Relaxed structures from a DFT study of interstitial O in SiO2 (P3221)

They can include metastable forms, forms that only their symmetry keeps from distorting, and reference structures, such as a clean host or a free molecule. Many lattices were held, and may come from another functional. Learned potentials proposed many of the starting structures, and made any amorphous part.

A supercell with the defect (49 O and 24 Si atoms), relaxed in r2SCAN:
73
Lattice="0 -8.5203 -5.416 0 8.5203 -5.416 9.8384 0 -5.416" pbc="T T T"
O 8.119 0.612 -13.82
O 8.693 3.126 -13.28
O 6.276 -1.157 -13.21
Si 9.724 -4.239 -12.64
Si 7.219 0.015 -12.623
Si 9.628 4.264 -12.62
O 8.837 -3.012 -12.082
O 6.284 1.164 -11.984
O 8.698 5.387 -11.936
O 3.238 -0.601 -11.5
O 8.214 -0.541 -11.478
O 5.734 3.683 -11.526
Si 8.771 -1.932 -10.885
Si 3.784 -1.975 -10.847
Si 6.222 2.299 -10.833
Si 8.675 6.531 -10.793
O 7.651 -6.062 -10.21
O 5.247 -1.755 -10.195
O 7.675 2.532 -10.176
O 2.732 2.52 -10.12
O 7.768 -2.476 -9.752
O 2.768 -2.483 -9.71
O 5.207 1.819 -9.675
O 0.282 1.77 -9.629
O 7.667 6.054 -9.627
Si 6.311 -2.298 -9.102
Si 8.646 -6.521 -9.026
Si 1.339 -2.277 -9.012
Si 3.759 2.005 -8.993
Si 8.688 2.019 -9.022
Si 6.213 6.258 -8.977
O 5.92 -3.786 -8.582
O 0.87 -3.691 -8.385
O 8.183 0.62 -8.396
O 5.72 4.853 -8.359
O 3.289 0.603 -8.342
O 3.954 -5.503 -7.921
O 6.388 -1.231 -7.89
O 8.772 3.14 -7.857
O 1.426 -1.177 -7.829
O 3.812 3.117 -7.826
Si 4.946 -4.342 -7.425
O 4.092 -2.957 -7.178
Si 2.33 -0.008 -7.188
Si 7.258 -0.036 -7.245
Si 4.77 4.248 -7.198
O 1.382 -7.284 -6.552
O 1.356 1.14 -6.603
O 6.286 1.104 -6.644
O 3.858 5.413 -6.574
O 0.765 3.639 -6.08
O 0.726 -4.833 -5.981
O 3.256 -3.241 -5.996
O 3.226 -0.564 -5.955
O 8.178 -0.607 -6.043
O 5.682 3.596 -6.038
Si 1.282 -6.209 -5.359
Si 6.203 2.189 -5.449
Si 1.294 2.259 -5.438
Si 3.648 -1.884 -5.138
O 0.373 -1.692 -4.775
O 2.76 2.494 -4.805
O 5.195 -1.767 -4.721
O 0.291 6.749 -4.72
O 5.19 1.609 -4.327
O 0.301 1.771 -4.262
O 2.772 -2.205 -3.83
Si 3.749 1.915 -3.667
Si 1.205 -2.142 -3.461
O 3.128 0.58 -3.008
O 0.691 -3.575 -2.945
O 1.13 -1.04 -2.279
Si 2.234 0.033 -1.769

A supercell with the defect (49 O and 24 Si atoms), relaxed in HSE06:
73
Lattice="0 -8.5203 -5.416 0 8.5203 -5.416 9.8384 0 -5.416" pbc="T T T"
O 8.125 0.624 -13.81
O 8.704 3.135 -13.291
O 6.289 -1.148 -13.217
Si 9.732 -4.238 -12.642
Si 7.229 0.016 -12.621
Si 9.636 4.263 -12.62
O 8.848 -3.018 -12.074
O 6.295 1.155 -11.973
O 8.708 5.373 -11.924
O 3.243 -0.612 -11.51
O 8.222 -0.55 -11.487
O 5.74 3.671 -11.537
Si 8.767 -1.936 -10.884
Si 3.781 -1.979 -10.846
Si 6.218 2.294 -10.833
Si 8.673 6.523 -10.793
O 7.634 -6.063 -10.197
O 5.234 -1.751 -10.183
O 7.659 2.533 -10.161
O 2.715 2.524 -10.104
O 7.751 -2.475 -9.766
O 2.757 -2.48 -9.718
O 5.19 1.82 -9.689
O 0.266 1.769 -9.646
O 7.656 6.055 -9.637
Si 6.304 -2.293 -9.103
Si 8.642 -6.515 -9.027
Si 1.335 -2.271 -9.012
Si 3.753 2.013 -8.992
Si 8.683 2.025 -9.021
Si 6.212 6.265 -8.975
O 5.917 -3.776 -8.579
O 0.875 -3.68 -8.378
O 8.188 0.631 -8.387
O 3.292 0.616 -8.333
O 5.724 4.866 -8.348
O 3.97 -5.508 -7.931
O 6.395 -1.225 -7.899
O 8.781 3.15 -7.866
O 1.433 -1.166 -7.84
O 3.82 3.129 -7.835
Si 4.952 -4.348 -7.429
O 4.084 -2.98 -7.16
Si 2.336 -0.007 -7.189
Si 7.265 -0.039 -7.247
Si 4.776 4.249 -7.198
O 1.364 1.131 -6.593
O 6.297 1.094 -6.637
O 3.866 5.405 -6.562
O 1.397 -7.29 -6.543
O 8.183 -0.622 -6.055
O 0.773 3.627 -6.092
O 0.732 -4.842 -5.993
O 3.276 -3.238 -5.996
O 3.23 -0.573 -5.965
O 5.685 3.583 -6.048
Si 6.199 2.181 -5.452
Si 1.278 -6.213 -5.36
Si 1.291 2.254 -5.438
Si 3.646 -1.882 -5.134
O 0.358 -1.691 -4.761
O 2.746 2.493 -4.792
O 5.186 -1.763 -4.708
O 0.279 6.748 -4.71
O 5.174 1.6 -4.345
O 0.285 1.775 -4.275
O 2.761 -2.196 -3.836
Si 3.746 1.912 -3.67
Si 1.201 -2.134 -3.458
O 3.13 0.583 -3.004
O 0.696 -3.564 -2.935
O 1.134 -1.033 -2.281
Si 2.241 0.031 -1.769

A supercell with the defect (49 O and 24 Si atoms), relaxed in PBEsol:
73
Lattice="0 -8.5203 -5.416 0 8.5203 -5.416 9.8384 0 -5.416" pbc="T T T"
O 8.118 0.587 -13.84
O 8.68 3.109 -13.261
O 6.263 -1.172 -13.19
Si 9.715 -4.238 -12.639
Si 7.213 0.015 -12.623
Si 9.622 4.263 -12.619
O 8.819 -2.998 -12.099
O 6.271 1.179 -12.004
O 8.681 5.4 -11.956
O 3.233 -0.579 -11.485
O 8.212 -0.519 -11.459
O 5.733 3.706 -11.506
Si 8.773 -1.924 -10.883
Si 3.786 -1.967 -10.848
Si 6.229 2.306 -10.834
Si 8.677 6.537 -10.795
O 7.673 -6.051 -10.227
O 5.265 -1.742 -10.213
O 7.699 2.542 -10.194
O 2.755 2.53 -10.143
O 2.786 -2.492 -9.694
O 7.786 -2.485 -9.732
O 5.23 1.807 -9.658
O 0.305 1.759 -9.613
O 7.685 6.041 -9.612
Si 6.311 -2.302 -9.101
Si 8.654 -6.53 -9.027
Si 1.34 -2.282 -9.011
Si 3.764 1.997 -8.996
Si 8.693 2.013 -9.02
Si 6.216 6.25 -8.975
O 5.909 -3.801 -8.595
O 0.866 -3.71 -8.4
O 3.283 0.58 -8.365
O 8.181 0.6 -8.414
O 5.716 4.83 -8.377
O 3.942 -5.522 -7.893
O 6.366 -1.241 -7.873
O 1.405 -1.187 -7.811
O 3.795 3.101 -7.808
O 8.753 3.129 -7.838
Si 4.935 -4.342 -7.418
O 4.07 -2.951 -7.185
Si 2.323 -0.007 -7.189
Si 7.248 -0.034 -7.245
Si 4.76 4.246 -7.198
O 6.27 1.121 -6.663
O 1.364 -7.268 -6.575
O 1.344 1.155 -6.617
O 3.838 5.425 -6.592
O 0.765 3.662 -6.06
O 0.721 -4.81 -5.962
O 3.245 -3.235 -5.999
O 8.171 -0.585 -6.026
O 5.679 3.618 -6.018
O 3.231 -0.541 -5.947
Si 1.287 -6.201 -5.362
Si 6.208 2.198 -5.448
Si 1.301 2.268 -5.435
Si 3.653 -1.877 -5.136
O 0.392 -1.683 -4.789
O 2.782 2.509 -4.817
O 5.213 -1.754 -4.734
O 0.308 6.761 -4.738
O 5.211 1.598 -4.309
O 0.324 1.763 -4.241
O 2.788 -2.211 -3.812
Si 3.755 1.907 -3.665
Si 1.208 -2.15 -3.462
O 0.692 -3.598 -2.963
O 3.123 0.558 -3.027
O 1.11 -1.053 -2.264
Si 2.224 0.032 -1.772

A supercell with the defect (49 O and 24 Si atoms), relaxed in RPBE:
73
Lattice="0 -8.5203 -5.416 0 8.5203 -5.416 9.8384 0 -5.416" pbc="T T T"
O 8.122 0.569 -13.849
O 8.68 3.097 -13.254
O 6.252 -1.182 -13.186
Si 9.699 -4.239 -12.635
Si 7.207 0.013 -12.624
Si 9.624 4.263 -12.621
O 8.795 -2.993 -12.104
O 6.254 1.184 -12.018
O 8.67 5.41 -11.977
O 3.232 -0.562 -11.468
O 5.736 3.722 -11.494
O 8.208 -0.506 -11.446
Si 8.773 -1.92 -10.879
Si 3.786 -1.964 -10.846
Si 6.233 2.309 -10.835
Si 8.676 6.539 -10.8
O 7.697 -6.048 -10.242
O 5.275 -1.737 -10.221
O 2.773 2.539 -10.162
O 7.715 2.545 -10.211
O 2.791 -2.504 -9.686
O 7.8 -2.49 -9.713
O 0.328 1.739 -9.601
O 5.247 1.798 -9.646
O 7.698 6.023 -9.607
Si 6.313 -2.307 -9.098
Si 8.666 -6.541 -9.029
Si 1.336 -2.287 -9.012
Si 3.767 1.993 -8.999
Si 8.695 2.007 -9.02
Si 6.219 6.242 -8.982
O 5.912 -3.817 -8.599
O 0.858 -3.722 -8.403
O 3.28 0.566 -8.382
O 8.176 0.586 -8.424
O 5.709 4.814 -8.394
O 3.922 -5.519 -7.873
O 6.347 -1.247 -7.86
O 1.384 -1.187 -7.807
O 3.78 3.093 -7.799
O 8.73 3.122 -7.829
Si 4.93 -4.338 -7.412
O 4.065 -2.937 -7.197
Si 2.314 -0.003 -7.193
Si 7.235 -0.033 -7.243
Si 4.753 4.246 -7.2
O 6.251 1.129 -6.669
O 1.35 -7.257 -6.592
O 1.333 1.169 -6.626
O 3.824 5.429 -6.599
O 3.228 -3.237 -5.996
O 8.163 -0.571 -6.014
O 5.688 3.636 -6.015
O 0.765 3.683 -6.04
O 0.706 -4.8 -5.946
O 3.23 -0.527 -5.944
Si 1.291 -6.198 -5.363
Si 6.217 2.208 -5.447
Si 1.306 2.277 -5.429
Si 3.658 -1.872 -5.141
O 0.405 -1.68 -4.798
O 5.228 -1.747 -4.754
O 2.797 2.522 -4.822
O 0.317 6.767 -4.752
O 5.231 1.608 -4.289
O 0.339 1.757 -4.226
O 2.806 -2.212 -3.802
Si 3.761 1.912 -3.658
Si 1.218 -2.156 -3.463
O 0.708 -3.617 -2.973
O 3.132 0.551 -3.029
O 1.105 -1.059 -2.26
Si 2.221 0.036 -1.771
